Relaxed crystal structures

CdSnTe2 (P3m1), relaxed in r2SCAN+rVV10:
{"group": "P3m1", "cell": {"a": 4.527, "c": 7.648}, "sites": [["Te", "1a", 0, 0, 0], ["Sn", "1b", "1/3", "2/3", 0.1981], ["Te", "1c", "2/3", "1/3", 0.4869], ["Cd", "1a", 0, 0, 0.6312]]}

CdGeTe2 (P3m1), relaxed in r2SCAN+rVV10:
{"group": "P3m1", "cell": {"a": 4.38, "c": 7.403}, "sites": [["Te", "1a", 0, 0, 0], ["Ge", "1b", "1/3", "2/3", 0.1816], ["Te", "1c", "2/3", "1/3", 0.4538], ["Cd", "1a", 0, 0, 0.6216]]}

CdGeTeSe (P3m1), relaxed in r2SCAN+rVV10:
{"group": "P3m1", "cell": {"a": 4.213, "c": 7.306}, "sites": [["Te", "1a", 0, 0, 0], ["Ge", "1b", "1/3", "2/3", 0.1965], ["Se", "1c", "2/3", "1/3", 0.4698], ["Cd", "1a", 0, 0, 0.612]]}

CdGeTe2 (P3m1), relaxed in r2SCAN+rVV10:
{"group": "P3m1", "cell": {"a": 4.386, "c": 14.733}, "sites": [["Te", "1a", 0, 0, 0], ["Ge", "1b", "1/3", "2/3", 0.0921], ["Te", "1c", "2/3", "1/3", 0.227], ["Ge", "1a", 0, 0, 0.322], ["Te", "1b", "1/3", "2/3", 0.459], ["Cd", "1c", "2/3", "1/3", 0.5434], ["Te", "1c", "2/3", "1/3", 0.733], ["Cd", "1a", 0, 0, 0.8095]]}

Cd2GeTe2Se (R3m), relaxed in r2SCAN+rVV10:
{"group": "R3m", "cell": {"a": 4.358, "c": 32.817}, "sites": [["Te", "3a", 0, 0, 0], ["Ge", "3a", 0, 0, 0.7081], ["Te", "3a", 0, 0, 0.4365], ["Cd", "3a", 0, 0, 0.1413], ["Se", "3a", 0, 0, 0.2214], ["Cd", "3a", 0, 0, 0.9138]]}

Cd2Ge2Te3Se (R3m), relaxed in r2SCAN+rVV10:
{"group": "R3m", "cell": {"a": 4.309, "c": 43.523}, "sites": [["Te", "3a", 0, 0, 0], ["Ge", "3a", 0, 0, 0.6986], ["Te", "3a", 0, 0, 0.4115], ["Ge", "3a", 0, 0, 0.1111], ["Te", "3a", 0, 0, 0.8245], ["Cd", "3a", 0, 0, 0.5209], ["Se", "3a", 0, 0, 0.5813], ["Cd", "3a", 0, 0, 0.935]]}

Cd3Ge2Te3Se2 (R3m), relaxed in r2SCAN+rVV10:
{"group": "R3m", "cell": {"a": 4.312, "c": 54.069}, "sites": [["Te", "3a", 0, 0, 0], ["Ge", "3a", 0, 0, 0.359], ["Te", "3a", 0, 0, 0.7296], ["Ge", "3a", 0, 0, 0.0894], ["Te", "3a", 0, 0, 0.4604], ["Cd", "3a", 0, 0, 0.8176], ["Se", "3a", 0, 0, 0.8662], ["Cd", "3a", 0, 0, 0.5491], ["Se", "3a", 0, 0, 0.598], ["Cd", "3a", 0, 0, 0.9477]]}

MgCd3Ge2Te3Se3 (R3m), relaxed in r2SCAN+rVV10:
{"group": "R3m", "cell": {"a": 4.294, "c": 64.262}, "sites": [["Te", "3a", 0, 0, 0], ["Ge", "3a", 0, 0, 0.6884], ["Te", "3a", 0, 0, 0.3865], ["Ge", "3a", 0, 0, 0.0755], ["Te", "3a", 0, 0, 0.7739], ["Cd", "3a", 0, 0, 0.4609], ["Se", "3a", 0, 0, 0.5019], ["Mg", "3a", 0, 0, 0.8467], ["Se", "3a", 0, 0, 0.8868], ["Cd", "3a", 0, 0, 0.5675], ["Se", "3a", 0, 0, 0.6087], ["Cd", "3a", 0, 0, 0.956]]}

Cd3ZnGe2Te4Se2 (R3m), relaxed in r2SCAN+rVV10:
{"group": "R3m", "cell": {"a": 4.314, "c": 64.718}, "sites": [["Te", "3a", 0, 0, 0], ["Ge", "3a", 0, 0, 0.6881], ["Te", "3a", 0, 0, 0.386], ["Ge", "3a", 0, 0, 0.0747], ["Te", "3a", 0, 0, 0.7741], ["Zn", "3a", 0, 0, 0.4557], ["Se", "3a", 0, 0, 0.4935], ["Cd", "3a", 0, 0, 0.8402], ["Se", "3a", 0, 0, 0.8812], ["Cd", "3a", 0, 0, 0.5615], ["Te", "3a", 0, 0, 0.6051], ["Cd", "3a", 0, 0, 0.9566]]}

MgCd4Ge2Te4Se3 (P3m1), relaxed in r2SCAN:
{"group": "P3m1", "cell": {"a": 4.365, "c": 25.345}, "sites": [["Te", "1a", 0, 0, 0], ["Ge", "1b", "1/3", "2/3", 0.0541], ["Te", "1c", "2/3", "1/3", 0.1352], ["Ge", "1a", 0, 0, 0.1911], ["Te", "1b", "1/3", "2/3", 0.2732], ["Cd", "1c", "2/3", "1/3", 0.3231], ["Se", "1c", "2/3", "1/3", 0.4276], ["Mg", "1b", "1/3", "2/3", 0.4557], ["Se", "1b", "1/3", "2/3", 0.5577], ["Cd", "1c", "2/3", "1/3", 0.5918], ["Se", "1c", "2/3", "1/3", 0.6969], ["Cd", "1b", "1/3", "2/3", 0.7309], ["Te", "1b", "1/3", "2/3", 0.8428], ["Cd", "1a", 0, 0, 0.8884]]}

MgCd4Ge2Te4Se3 (P3m1), relaxed in r2SCAN+rVV10:
{"group": "P3m1", "cell": {"a": 4.339, "c": 25.191}, "sites": [["Te", "1a", 0, 0, 0], ["Ge", "1b", "1/3", "2/3", 0.0546], ["Te", "1c", "2/3", "1/3", 0.1344], ["Ge", "1a", 0, 0, 0.1908], ["Te", "1b", "1/3", "2/3", 0.2715], ["Cd", "1c", "2/3", "1/3", 0.322], ["Se", "1c", "2/3", "1/3", 0.4266], ["Mg", "1b", "1/3", "2/3", 0.4549], ["Se", "1b", "1/3", "2/3", 0.5569], ["Cd", "1c", "2/3", "1/3", 0.5914], ["Se", "1c", "2/3", "1/3", 0.6965], ["Cd", "1b", "1/3", "2/3", 0.7306], ["Te", "1b", "1/3", "2/3", 0.8425], ["Cd", "1a", 0, 0, 0.8886]]}

Cd4ZnGe2Te7 (P3m1), relaxed in r2SCAN:
{"group": "P3m1", "cell": {"a": 4.459, "c": 26.04}, "sites": [["Te", "1a", 0, 0, 0], ["Ge", "1b", "1/3", "2/3", 0.0511], ["Te", "1c", "2/3", "1/3", 0.129], ["Ge", "1a", 0, 0, 0.1818], ["Te", "1b", "1/3", "2/3", 0.2609], ["Cd", "1c", "2/3", "1/3", 0.3074], ["Te", "1c", "2/3", "1/3", 0.416], ["Zn", "1b", "1/3", "2/3", 0.4473], ["Te", "1b", "1/3", "2/3", 0.5494], ["Cd", "1c", "2/3", "1/3", 0.5911], ["Te", "1c", "2/3", "1/3", 0.6996], ["Cd", "1b", "1/3", "2/3", 0.7412], ["Te", "1b", "1/3", "2/3", 0.8496], ["Cd", "1a", 0, 0, 0.8913]]}

Cd2SnTe3 (R3m), relaxed in r2SCAN:
{"group": "R3m", "cell": {"a": 4.582, "c": 34.534}, "sites": [["Te", "3a", 0, 0, 0], ["Sn", "3a", 0, 0, 0.3768], ["Te", "3a", 0, 0, 0.7755], ["Cd", "3a", 0, 0, 0.1404], ["Te", "3a", 0, 0, 0.2227], ["Cd", "3a", 0, 0, 0.9174]]}

Mg2Cd4Ge2Te3Se5 (P3m1), relaxed in r2SCAN:
{"group": "P3m1", "cell": {"a": 4.306, "c": 28.55}, "sites": [["Te", "1a", 0, 0, 0], ["Ge", "1b", "1/3", "2/3", 0.049], ["Te", "1c", "2/3", "1/3", 0.1212], ["Ge", "1a", 0, 0, 0.1718], ["Te", "1b", "1/3", "2/3", 0.2448], ["Cd", "1c", "2/3", "1/3", 0.2906], ["Se", "1c", "2/3", "1/3", 0.3833], ["Mg", "1a", 0, 0, 0.4101], ["Se", "1a", 0, 0, 0.5005], ["Mg", "1b", "1/3", "2/3", 0.5282], ["Se", "1b", "1/3", "2/3", 0.6185], ["Cd", "1a", 0, 0, 0.6505], ["Se", "1a", 0, 0, 0.7436], ["Cd", "1b", "1/3", "2/3", 0.7752], ["Se", "1b", "1/3", "2/3", 0.8684], ["Cd", "1a", 0, 0, 0.9003]]}

MgCd2GeTe2Se2 (R3m), relaxed in r2SCAN+rVV10:
{"group": "R3m", "cell": {"a": 4.323, "c": 85.778}, "sites": [["Te", "3a", 0, 0, 0], ["Ge", "3a", 0, 0, 0.6828], ["Te", "3a", 0, 0, 0.3729], ["Ge", "3a", 0, 0, 0.0562], ["Te", "3a", 0, 0, 0.7467], ["Cd", "3a", 0, 0, 0.4283], ["Se", "3a", 0, 0, 0.459], ["Mg", "3a", 0, 0, 0.8008], ["Se", "3a", 0, 0, 0.8308], ["Mg", "3a", 0, 0, 0.5061], ["Se", "3a", 0, 0, 0.5361], ["Cd", "3a", 0, 0, 0.8797], ["Se", "3a", 0, 0, 0.9105], ["Cd", "3a", 0, 0, 0.5874], ["Te", "3a", 0, 0, 0.6203], ["Cd", "3a", 0, 0, 0.9673]]}

MgCd2GeTe2Se2 (P3m1), relaxed in r2SCAN+rVV10:
{"group": "P3m1", "cell": {"a": 4.325, "c": 57.069}, "sites": [["Te", "1a", 0, 0, 0], ["Ge", "1b", "1/3", "2/3", 0.0243], ["Te", "1c", "2/3", "1/3", 0.0593], ["Ge", "1a", 0, 0, 0.0845], ["Te", "1b", "1/3", "2/3", 0.1195], ["Ge", "1c", "2/3", "1/3", 0.1447], ["Te", "1a", 0, 0, 0.18], ["Ge", "1b", "1/3", "2/3", 0.205], ["Te", "1c", "2/3", "1/3", 0.2407], ["Cd", "1a", 0, 0, 0.2632], ["Se", "1a", 0, 0, 0.3093], ["Mg", "1c", "2/3", "1/3", 0.3221], ["Se", "1c", "2/3", "1/3", 0.3671], ["Mg", "1a", 0, 0, 0.3803], ["Se", "1a", 0, 0, 0.4253], ["Mg", "1c", "2/3", "1/3", 0.4385], ["Se", "1c", "2/3", "1/3", 0.4834], ["Mg", "1a", 0, 0, 0.4964], ["Se", "1a", 0, 0, 0.5415], ["Cd", "1c", "2/3", "1/3", 0.5569], ["Se", "1c", "2/3", "1/3", 0.6033], ["Cd", "1a", 0, 0, 0.6185], ["Se", "1a", 0, 0, 0.6649], ["Cd", "1c", "2/3", "1/3", 0.6801], ["Se", "1c", "2/3", "1/3", 0.7265], ["Cd", "1a", 0, 0, 0.7418], ["Te", "1a", 0, 0, 0.7912], ["Cd", "1b", "1/3", "2/3", 0.8117], ["Te", "1b", "1/3", "2/3", 0.8607], ["Cd", "1c", "2/3", "1/3", 0.8812], ["Te", "1c", "2/3", "1/3", 0.9302], ["Cd", "1a", 0, 0, 0.9508]]}

MgCd2GeTe2Se2 (P3m1), relaxed in r2SCAN+rVV10:
{"group": "P3m1", "cell": {"a": 4.241, "c": 14.3}, "sites": [["Te", "1a", 0, 0, 0], ["Ge", "1b", "1/3", "2/3", 0.1013], ["Te", "1c", "2/3", "1/3", 0.2443], ["Mg", "1a", 0, 0, 0.3389], ["Se", "1b", "1/3", "2/3", 0.4734], ["Cd", "1c", "2/3", "1/3", 0.5544], ["Se", "1c", "2/3", "1/3", 0.7359], ["Cd", "1a", 0, 0, 0.8053]]}
